Relaxed surfaces of AgGaO2 (R-3m)

Miller indices refer to the conventional cell with roughly a = 3.0 Å, c = 18.7 Å. A slab's termination, or an adsorbate's site, needn't be the most stable one. Unless it was free, the lattice is the bulk crystal's, which may come from another functional.

A (01-15) slab with OH added as an adsorbate (8 Ag, 8 Ga, 1 H and 17 O atoms, net moment 1 μB), relaxed in r2SCAN with the first 9 atoms held:
34
Lattice="5.9677 0 0 1.4919 7.5562 0 0 0 22.893" pbc="T T F"
Ag 1.524 7.432 6.272
O 5.963 4.333 6.872
O 2.978 4.406 6.881
O 5.963 1.839 7.114
O 2.976 1.873 7.119
Ga 1.511 3.186 7.178
Ga 4.446 3.178 7.171
Ag 5.935 6.047 8.062
Ag 3.018 6.075 8.098
Ga 2.977 1.534 9.065
Ga 5.968 1.565 9.142
O 1.478 2.872 9.091
O 4.481 2.867 9.089
O 4.478 0.257 9.226
O 1.484 0.264 9.254
Ag 1.481 4.593 10.232
Ag 4.479 4.589 10.225
O 2.982 1.406 11.124
Ga 4.473 0.113 11.241
O 5.962 1.42 11.164
Ga 1.492 0.136 11.317
O 1.483 6.364 11.294
O 4.485 6.354 11.29
Ag 2.954 3.108 12.35
Ag 5.96 3.124 12.432
Ga 1.516 6.066 13.216
Ga 4.454 6.05 13.208
O 5.97 7.422 13.244
O 2.992 7.358 13.261
O 2.975 4.836 13.502
O 5.972 4.927 13.482
Ag 4.337 1.626 14.297
H 3.552 3.844 15.042
O 4.108 3.176 15.486

A (01-15) slab with O added as an adsorbate (8 Ag, 8 Ga and 17 O atoms), relaxed in r2SCAN with the first 9 atoms held:
33
Lattice="5.9677 0 0 1.4919 7.5562 0 0 0 22.893" pbc="T T F"
Ag 1.524 7.432 6.272
O 5.963 4.333 6.872
O 2.978 4.406 6.881
O 5.963 1.839 7.114
O 2.976 1.873 7.119
Ga 1.511 3.186 7.178
Ga 4.446 3.178 7.171
Ag 5.935 6.047 8.062
Ag 3.018 6.075 8.098
Ga 2.994 1.535 9.052
Ga 5.954 1.576 9.135
O 1.474 2.892 9.096
O 4.485 2.893 9.081
O 4.484 0.219 9.246
O 1.484 0.261 9.257
Ag 1.472 4.655 10.237
Ag 4.481 4.635 10.252
O 3.027 1.42 11.046
O 5.922 1.424 11.114
Ga 4.481 0.104 11.328
Ga 1.496 0.207 11.289
O 4.424 6.386 11.447
O 1.553 6.389 11.459
Ag 2.921 3.155 12.178
Ag 5.935 3.037 12.482
O 1.573 0.739 13.208
Ga 1.47 5.931 13.343
Ga 4.486 5.903 13.324
O 5.975 7.309 13.342
O 2.967 4.715 13.489
O 5.96 4.779 13.649
O 3.001 7.068 14.01
Ag 3.798 1.645 14.173

A (01-15) slab with O added as an adsorbate (8 Ag, 8 Ga and 17 O atoms, net moment 2 μB), relaxed in r2SCAN with the first 9 atoms held:
33
Lattice="5.9677 0 0 1.4919 7.5562 0 0 0 22.893" pbc="T T F"
Ag 1.524 7.432 6.272
O 5.963 4.333 6.872
O 2.978 4.406 6.881
O 5.963 1.839 7.114
O 2.976 1.873 7.119
Ga 1.511 3.186 7.178
Ga 4.446 3.178 7.171
Ag 5.935 6.047 8.062
Ag 3.018 6.075 8.098
Ga 2.976 1.533 9.063
Ga 5.969 1.564 9.142
O 1.479 2.871 9.091
O 4.48 2.868 9.091
O 4.475 0.258 9.227
O 1.487 0.263 9.256
Ag 1.485 4.597 10.227
Ag 4.475 4.591 10.227
O 2.98 1.404 11.135
Ga 4.469 0.113 11.241
O 5.964 1.419 11.16
Ga 1.489 0.13 11.319
O 1.475 6.37 11.294
O 4.485 6.354 11.298
Ag 2.965 3.085 12.374
Ag 5.982 3.148 12.391
Ga 4.444 6.032 13.218
Ga 1.508 6.059 13.211
O 2.984 7.346 13.275
O 5.96 7.429 13.251
O 2.964 4.831 13.441
O 5.971 4.927 13.494
Ag 4.452 1.63 14.297
O 4.489 3.211 15.423

A (01-15) slab with O2H added as an adsorbate (8 Ag, 8 Ga, 1 H and 18 O atoms, net moment 1 μB), relaxed in r2SCAN with the first 9 atoms held:
35
Lattice="5.9677 0 0 1.4919 7.5562 0 0 0 22.893" pbc="T T F"
Ag 1.524 7.432 6.272
O 5.963 4.333 6.872
O 2.978 4.406 6.881
O 5.963 1.839 7.114
O 2.976 1.873 7.119
Ga 1.511 3.186 7.178
Ga 4.446 3.178 7.171
Ag 5.935 6.047 8.062
Ag 3.018 6.075 8.098
Ga 2.979 1.545 9.07
Ga 5.966 1.565 9.133
O 1.478 2.874 9.092
O 4.482 2.874 9.088
O 4.474 0.255 9.229
O 1.49 0.262 9.263
Ag 1.49 4.605 10.229
Ag 4.469 4.6 10.233
O 2.988 1.423 11.141
O 5.954 1.421 11.144
Ga 4.465 0.128 11.246
Ga 1.491 0.165 11.311
O 1.469 6.364 11.323
O 4.485 6.361 11.329
Ag 5.983 3.164 12.349
Ag 2.996 3.121 12.413
Ga 1.537 6.114 13.23
Ga 4.414 6.126 13.239
O 2.969 7.438 13.267
O 5.961 7.42 13.277
O 2.977 4.892 13.535
O 5.963 4.923 13.589
Ag 4.711 1.618 14.403
H 5.868 4.432 14.761
O 5.764 4.11 15.861
O 5.122 2.97 15.963

A (01-15) slab with O2H added as an adsorbate (8 Ag, 8 Ga, 1 H and 18 O atoms, net moment 1 μB), relaxed in r2SCAN with the first 9 atoms held:
35
Lattice="5.9677 0 0 1.4919 7.5562 0 0 0 22.893" pbc="T T F"
Ag 1.524 7.432 6.272
O 5.963 4.333 6.872
O 2.978 4.406 6.881
O 5.963 1.839 7.114
O 2.976 1.873 7.119
Ga 1.511 3.186 7.178
Ga 4.446 3.178 7.171
Ag 5.935 6.047 8.062
Ag 3.018 6.075 8.098
Ga 2.979 1.545 9.072
Ga 5.964 1.564 9.131
O 1.478 2.873 9.092
O 4.481 2.872 9.087
O 4.472 0.253 9.229
O 1.489 0.263 9.263
Ag 1.489 4.597 10.238
Ag 4.472 4.593 10.239
O 2.992 1.421 11.142
O 5.954 1.414 11.14
Ga 4.465 0.124 11.244
Ga 1.492 0.166 11.306
O 1.468 6.359 11.328
O 4.486 6.357 11.331
Ag 2.999 3.117 12.43
Ag 5.982 3.142 12.366
Ga 1.54 6.124 13.235
Ga 4.406 6.137 13.24
O 5.963 7.402 13.284
O 2.971 7.45 13.261
O 2.975 4.902 13.544
O 5.951 4.908 13.599
Ag 4.702 1.599 14.42
H 5.835 4.471 14.664
O 5.636 4.127 15.861
O 5.001 2.987 15.957

A (01-15) slab (8 Ag, 8 Ga and 16 O atoms), relaxed in r2SCAN with the first 9 atoms held:
32
Lattice="5.9677 0 0 1.4919 7.5562 0 0 0 22.893" pbc="T T F"
Ag 1.524 7.432 6.272
O 5.963 4.333 6.872
O 2.978 4.406 6.881
O 5.963 1.839 7.114
O 2.976 1.873 7.119
Ga 1.511 3.186 7.178
Ga 4.446 3.178 7.171
Ag 5.935 6.047 8.062
Ag 3.018 6.075 8.098
Ga 2.977 1.532 9.069
Ga 5.966 1.559 9.142
O 1.478 2.871 9.093
O 4.481 2.865 9.089
O 4.476 0.252 9.238
O 1.485 0.262 9.264
Ag 1.485 4.62 10.196
Ag 4.478 4.605 10.209
O 2.984 1.407 11.143
O 5.96 1.417 11.167
Ga 1.49 0.139 11.34
Ga 4.469 0.107 11.262
O 1.478 6.36 11.316
O 4.482 6.354 11.313
Ag 2.943 3.15 12.312
Ag 5.991 3.18 12.339
Ga 1.513 6.046 13.234
Ga 4.448 6.04 13.228
O 2.983 7.354 13.284
O 5.965 7.384 13.295
O 2.981 4.822 13.53
O 5.964 4.889 13.531
Ag 4.451 1.794 14.133
